Relaxed crystal structures

PdGeSe (Pca21), relaxed in r2SCAN+rVV10:
{"group": "Pca2_1", "cell": {"a": 6.043, "b": 6.112, "c": 6.01}, "sites": [["Pd", "4a", 1.0097, 0.2414, 0], ["Ge", "4a", 0.6151, 0.8739, 0.6184], ["Se", "4a", 0.3814, 0.6374, 0.387]]}

GeAsSe (P-3m1), relaxed in r2SCAN+rVV10:
{"group": "P-3m1", "cell": {"a": 3.777, "c": 11.076}, "sites": [["Ge", "2c", 0, 0, 0.2402], ["As", "2d", "1/3", "2/3", 0.0578], ["Se", "2d", "1/3", "2/3", 0.6397]]}

NiSnSe (P213), relaxed in r2SCAN+rVV10:
{"group": "P2_13", "cell": {"a": 6.035}, "sites": [["Ni", "4a", 0.9864, 0.9864, 0.9864], ["Sn", "4a", 0.6285, 0.6285, 0.6285], ["Se", "4a", 0.3705, 0.3705, 0.3705]]}

ReAsSe (Pmn21), relaxed in r2SCAN+rVV10:
{"group": "Pmn2_1", "cell": {"a": 3.145, "b": 5.429, "c": 6.22}, "sites": [["Re", "2a", 0, 0.7469, 0], ["As", "2a", 0, 0.9368, 0.351], ["Se", "2a", 0, 0.5758, 0.6259]]}

PtGeSe (P213), relaxed in r2SCAN+rVV10:
{"group": "P2_13", "cell": {"a": 6.039}, "sites": [["Pt", "4a", 0.0079, 0.0079, 0.0079], ["Ge", "4a", 0.6171, 0.6171, 0.6171], ["Se", "4a", 0.3817, 0.3817, 0.3817]]}

PtSnSe (Pbca), relaxed in r2SCAN+rVV10:
{"group": "Pbca", "cell": {"a": 6.303, "b": 6.374, "c": 12.623}, "sites": [["Pt", "8c", 0.001, 0.1848, 0.1308], ["Sn", "8c", 0.1278, 0.1872, 0.9325], ["Se", "8c", 0.1234, 0.567, 0.1812]]}

PtSnSe (R3), relaxed in r2SCAN+rVV10:
{"group": "R3", "cell": {"a": 8.902, "c": 10.884}, "sites": [["Pt", "3a", 0, 0, 0.997], ["Pt", "9b", 0.1705, 0.8342, 0.3349], ["Sn", "3a", 0, 0, 0.3792], ["Sn", "9b", 0.4194, 0.3375, 0.4603], ["Se", "3a", 0, 0, 0.6224], ["Se", "9b", 0.5817, 0.6628, 0.5414]]}
